Relaxed crystal structures

Cs2SrBr4 (I4/mmm), relaxed in r2SCAN+rVV10:
{"group": "I4/mmm", "cell": {"a": 5.858, "c": 18.048}, "sites": [["Cs", "4e", 0, 0, 0.3603], ["Sr", "2a", 0, 0, 0], ["Br", "4c", 0, 0.5, 0], ["Br", "4e", 0, 0, 0.166]]}
